Relaxed structures: I4/mcm Cr5B3(112) on Fm-3m TiN(100)

2 cells of Cr5B3(112) on 10 of TiN(100), with [11-1] along [011]; the film is strained by −2.1% and −3.9% in the plane and +1.5% along its normal. The learned potential PET-MAD placed the film on the substrate, for up to three pairs of terminations. DFT then relaxed up to 6 Å on each side of the interface, with the rest of the substrate held and the rest of the film rigid, and the same atoms of each slab alone.

The interface (48 B, 80 Cr, 60 N and 60 Ti atoms), relaxed in r2SCAN+rVV10:
248
Lattice="5.9858 0 0 0 14.9645 0 0 0 38.4" pbc="T T F"
N 0.001 0 7.115
N 2.994 0 7.115
N 0.001 2.993 7.115
N 2.994 2.993 7.115
N 0.001 5.985 7.115
N 2.994 5.985 7.115
N 0.001 8.978 7.115
N 2.994 8.978 7.115
N 0.001 11.971 7.115
N 2.994 11.971 7.115
Ti 1.496 1.494 7.297
Ti 4.489 1.494 7.297
Ti 1.496 4.487 7.297
Ti 4.489 4.487 7.297
Ti 1.496 7.48 7.297
Ti 4.489 7.48 7.297
Ti 1.496 10.473 7.297
Ti 4.489 10.473 7.297
Ti 1.496 13.466 7.297
Ti 4.489 13.466 7.297
N 1.496 1.495 9.278
N 4.489 1.495 9.278
Ti 2.991 2.991 9.298
Ti 5.984 2.991 9.298
N 1.496 4.488 9.278
N 4.489 4.488 9.278
Ti 2.991 5.984 9.298
Ti 5.984 5.984 9.298
N 1.496 7.48 9.278
N 4.489 7.48 9.278
Ti 2.991 8.977 9.298
Ti 5.984 8.977 9.298
N 1.496 10.473 9.278
N 4.489 10.473 9.278
Ti 2.991 11.969 9.298
Ti 5.984 11.969 9.298
N 1.496 13.466 9.278
N 4.489 13.466 9.278
Ti 2.991 14.962 9.298
Ti 5.984 14.962 9.298
N -0.001 -0.001 11.408
N 2.992 -0.001 11.408
Ti 1.494 1.496 11.379
Ti 4.487 1.496 11.379
N -0.001 2.992 11.408
N 2.992 2.992 11.408
Ti 1.494 4.489 11.379
Ti 4.487 4.489 11.379
N -0.001 5.984 11.408
N 2.992 5.984 11.408
Ti 1.494 7.482 11.379
Ti 4.487 7.482 11.379
N -0.001 8.977 11.408
N 2.992 8.977 11.408
Ti 1.494 10.475 11.379
Ti 4.487 10.475 11.379
N -0.001 11.97 11.408
N 2.992 11.97 11.408
Ti 1.494 13.468 11.379
Ti 4.487 13.468 11.379
N 1.5 1.488 13.524
N 4.493 1.488 13.525
Ti 0.005 2.982 13.507
Ti 2.994 2.974 13.507
N 1.499 4.484 13.466
N 4.494 4.485 13.464
Ti 0.004 5.985 13.46
Ti 2.997 5.985 13.487
N 1.499 7.487 13.466
N 4.494 7.486 13.464
Ti 0.005 8.989 13.506
Ti 2.994 8.997 13.507
N 1.5 10.482 13.524
N 4.493 10.482 13.525
Ti 0.008 11.977 13.54
Ti 2.993 11.98 13.541
N 1.499 13.468 13.518
N 4.495 13.468 13.515
Ti 0.008 14.958 13.54
Ti 2.993 14.955 13.54
N 0.009 5.985 15.529
N 0.012 3.011 15.578
N 3 3.01 15.621
Ti 1.491 4.528 15.568
Ti 4.504 4.526 15.562
N 3 5.985 15.589
Ti 1.491 7.443 15.568
Ti 4.504 7.446 15.562
N 0.012 8.96 15.578
N 3 8.961 15.621
N 0.01 0.008 15.693
N 3.004 0.01 15.723
Ti 1.511 1.502 15.67
Ti 4.499 1.505 15.691
Ti 1.511 10.469 15.67
Ti 4.499 10.466 15.691
N 0.01 11.964 15.693
N 3.004 11.961 15.722
Ti 1.508 13.468 15.651
Ti 4.482 13.468 15.658
Ti 0.035 3.189 17.63
N 1.514 4.578 17.606
N 4.509 4.581 17.597
N 1.514 7.393 17.606
N 4.509 7.391 17.597
Ti 0.035 8.783 17.63
N 4.558 1.605 17.707
Ti 3.003 3.059 17.738
Ti 3.004 5.986 17.686
Ti 3.003 8.912 17.738
N 4.558 10.367 17.707
N 1.521 13.468 17.748
N 4.503 13.468 17.726
N 1.477 1.595 17.766
N 1.477 10.377 17.766
Ti 0 11.975 17.846
Ti 0 14.961 17.847
Ti 2.999 11.987 17.868
Ti 2.999 14.949 17.871
Ti 5.976 5.986 18.283
Cr 4.806 2.005 19.617
Cr 4.806 9.97 19.616
B 2.995 1.299 19.918
Cr 1.157 2.136 19.851
B 3.032 3.048 19.912
B 3.032 8.927 19.912
Cr 1.157 9.839 19.851
B 2.995 10.677 19.918
B 0.033 4.018 19.951
B 0.033 7.957 19.951
B 5.984 0.35 20.116
B 5.984 11.625 20.116
B 2.404 5.987 20.408
B 2.417 13.47 20.53
Cr 4.039 4.72 20.643
Cr 4.039 7.255 20.643
Cr 4.046 12.236 20.764
Cr 4.046 14.703 20.765
Cr 0.32 5.987 20.896
Cr 0.292 13.47 21.004
Cr 1.808 4.121 21.214
Cr 1.808 7.854 21.214
Cr 1.808 0.336 21.278
Cr 1.807 11.639 21.278
Cr 3.289 2.238 21.774
Cr 3.289 9.737 21.773
Cr 5.583 3.513 21.969
Cr 5.583 8.462 21.968
Cr 5.59 0.977 22.056
B 1.245 2.248 22.133
B 1.245 9.727 22.133
Cr 5.589 10.998 22.056
Cr 2.575 5.987 22.667
Cr 2.576 13.47 22.746
B 3.699 4.121 22.834
B 0.707 5.1 22.824
B 0.707 6.875 22.823
B 3.699 7.854 22.834
B 3.697 0.374 22.875
B 3.697 11.601 22.875
B 0.711 12.578 22.889
B 0.711 14.361 22.889
Cr 4.812 5.987 23.012
Cr 4.82 13.47 23.063
B 0.181 2.264 23.602
B 0.181 9.711 23.602
Cr 1.817 0.97 23.74
Cr 1.815 3.55 23.718
Cr 1.814 8.425 23.718
Cr 1.817 11.005 23.74
Cr 4.101 2.252 24.022
Cr 4.101 9.723 24.022
Cr 5.567 0.382 24.421
Cr 5.558 4.127 24.386
Cr 5.558 7.848 24.386
Cr 5.567 11.593 24.421
Cr 1.044 5.987 24.806
Cr 1.044 13.47 24.806
Cr 3.341 4.707 25.042
Cr 3.34 7.268 25.041
Cr 3.341 12.189 25.042
Cr 3.34 14.75 25.041
B 4.979 5.987 25.223
B 4.979 13.47 25.223
Cr 0.328 2.246 25.768
Cr 0.328 9.729 25.768
B 1.445 0.373 25.939
B 4.439 1.36 25.939
B 4.438 3.133 25.939
B 1.445 4.12 25.94
B 1.445 7.855 25.939
B 4.439 8.842 25.939
B 4.438 10.615 25.939
B 1.445 11.602 25.94
Cr 2.563 2.246 26.109
Cr 2.563 9.728 26.109
B 3.901 5.988 26.639
B 3.901 13.47 26.639
Cr 5.543 4.707 26.827
Cr 5.543 7.268 26.827
Cr 5.543 12.189 26.827
Cr 5.543 14.75 26.827
Cr 1.849 5.988 27.067
Cr 1.849 13.47 27.067
Cr 3.309 0.38 27.451
Cr 3.309 4.115 27.451
Cr 3.309 7.862 27.451
Cr 3.309 11.597 27.451
Cr 4.805 2.247 27.86
Cr 4.805 9.729 27.86
Cr 1.091 0.98 28.114
Cr 1.091 3.514 28.114
Cr 1.091 8.462 28.114
Cr 1.091 10.996 28.114
B 2.731 2.247 28.287
B 2.731 9.73 28.287
Cr 4.075 5.989 28.766
Cr 4.075 13.471 28.766
B 5.192 0.369 28.961
B 5.19 4.123 28.958
B 2.198 5.095 28.988
B 2.196 6.881 28.988
B 5.192 7.851 28.961
B 5.19 11.606 28.958
B 2.198 12.577 28.988
B 2.196 14.363 28.988
Cr 0.336 5.987 29.165
Cr 0.336 13.469 29.165
Cr 3.33 0.937 29.828
B 1.691 2.247 29.837
Cr 3.33 3.557 29.83
Cr 3.33 8.419 29.828
B 1.691 9.729 29.837
Cr 3.33 11.039 29.83
Cr 5.559 2.245 30.07
Cr 5.559 9.728 30.07
Cr 0.983 0.364 30.512
Cr 0.987 4.132 30.512
Cr 0.983 7.846 30.512
Cr 0.987 11.614 30.512
Cr 2.64 5.99 30.833
Cr 2.64 13.473 30.833
Cr 4.792 4.816 31.009
Cr 4.791 7.158 31.009
Cr 4.792 12.298 31.009
Cr 4.791 14.64 31.009
B 0.55 5.988 31.361
B 0.55 13.47 31.361

The strained slab of I4/mcm Cr5B3(112) alone (48 B and 80 Cr atoms), relaxed in r2SCAN+rVV10:
128
Lattice="5.9858 0 0 0 14.9645 0 0 0 25.6" pbc="T T F"
B 3 1.403 6.957
B 3 3.092 6.957
B 3 8.885 6.957
B 3 10.574 6.957
Cr 4.86 2.248 7.125
Cr 4.86 9.73 7.125
B 0.019 0.432 7.243
B 0.019 4.063 7.243
B 0.019 7.914 7.243
B 0.019 11.546 7.243
Cr 1.137 2.247 7.364
Cr 1.137 9.73 7.364
B 2.474 5.989 7.712
B 2.474 13.471 7.712
Cr 4.091 4.694 7.906
Cr 4.091 7.282 7.906
Cr 4.091 12.177 7.906
Cr 4.091 14.765 7.906
Cr 0.332 5.989 8.175
Cr 0.332 13.471 8.174
Cr 1.852 0.351 8.391
Cr 1.852 4.144 8.391
Cr 1.852 7.833 8.391
Cr 1.852 11.626 8.391
Cr 3.369 2.248 8.97
Cr 3.369 9.73 8.97
Cr 5.628 0.98 9.272
Cr 5.628 3.515 9.273
Cr 5.628 8.462 9.272
Cr 5.628 10.997 9.273
B 1.317 2.247 9.404
B 1.317 9.73 9.404
Cr 2.645 5.988 9.921
Cr 2.645 13.471 9.921
B 3.738 0.38 10.08
B 3.738 4.115 10.081
B 0.772 5.101 10.066
B 0.772 6.875 10.066
B 3.738 7.862 10.08
B 3.738 11.597 10.081
B 0.772 12.584 10.066
B 0.772 14.358 10.066
Cr 4.866 5.988 10.249
Cr 4.866 13.471 10.249
B 0.237 2.247 10.836
B 0.237 9.73 10.836
Cr 1.871 0.951 10.948
Cr 1.871 3.543 10.949
Cr 1.871 8.434 10.948
Cr 1.871 11.025 10.949
Cr 4.152 2.247 11.238
Cr 4.152 9.729 11.238
Cr 5.613 0.369 11.626
Cr 5.613 4.125 11.626
Cr 5.613 7.852 11.626
Cr 5.613 11.607 11.626
Cr 1.097 5.988 12.028
Cr 1.097 13.471 12.028
Cr 3.394 4.708 12.264
Cr 3.392 7.269 12.262
Cr 3.394 12.19 12.264
Cr 3.392 14.751 12.262
B 5.032 5.988 12.445
B 5.032 13.471 12.445
Cr 0.38 2.247 12.989
Cr 0.38 9.73 12.989
B 1.497 0.373 13.161
B 4.491 1.361 13.161
B 4.491 3.134 13.161
B 1.498 4.121 13.161
B 1.497 7.856 13.161
B 4.491 8.843 13.161
B 4.491 10.616 13.161
B 1.498 11.603 13.161
Cr 2.615 2.247 13.331
Cr 2.615 9.729 13.331
B 3.954 5.989 13.86
B 3.954 13.471 13.86
Cr 5.596 4.708 14.049
Cr 5.596 7.269 14.049
Cr 5.596 12.19 14.049
Cr 5.596 14.751 14.049
Cr 1.902 5.989 14.289
Cr 1.902 13.471 14.289
Cr 3.362 0.381 14.672
Cr 3.361 4.116 14.673
Cr 3.362 7.863 14.672
Cr 3.361 11.598 14.673
Cr 4.857 2.248 15.082
Cr 4.857 9.73 15.082
Cr 1.144 0.981 15.336
Cr 1.143 3.515 15.335
Cr 1.144 8.463 15.336
Cr 1.143 10.997 15.335
B 2.783 2.248 15.509
B 2.783 9.73 15.509
Cr 4.127 5.99 15.988
Cr 4.127 13.472 15.988
B 5.244 0.37 16.183
B 5.243 4.124 16.18
B 2.25 5.096 16.21
B 2.249 6.882 16.21
B 5.244 7.852 16.183
B 5.243 11.607 16.18
B 2.25 12.578 16.21
B 2.249 14.364 16.21
Cr 0.388 5.988 16.387
Cr 0.388 13.47 16.387
Cr 3.382 0.938 17.049
Cr 3.382 8.42 17.049
B 1.744 2.248 17.059
Cr 3.383 3.558 17.052
B 1.744 9.73 17.059
Cr 3.383 11.04 17.052
Cr 5.611 2.246 17.292
Cr 5.611 9.729 17.292
Cr 1.036 0.365 17.733
Cr 1.04 4.133 17.734
Cr 1.036 7.847 17.733
Cr 1.04 11.615 17.734
Cr 2.692 5.991 18.055
Cr 2.692 13.473 18.055
Cr 4.845 4.817 18.231
Cr 4.844 7.158 18.231
Cr 4.845 12.299 18.231
Cr 4.844 14.641 18.231
B 0.602 5.989 18.583
B 0.602 13.471 18.583
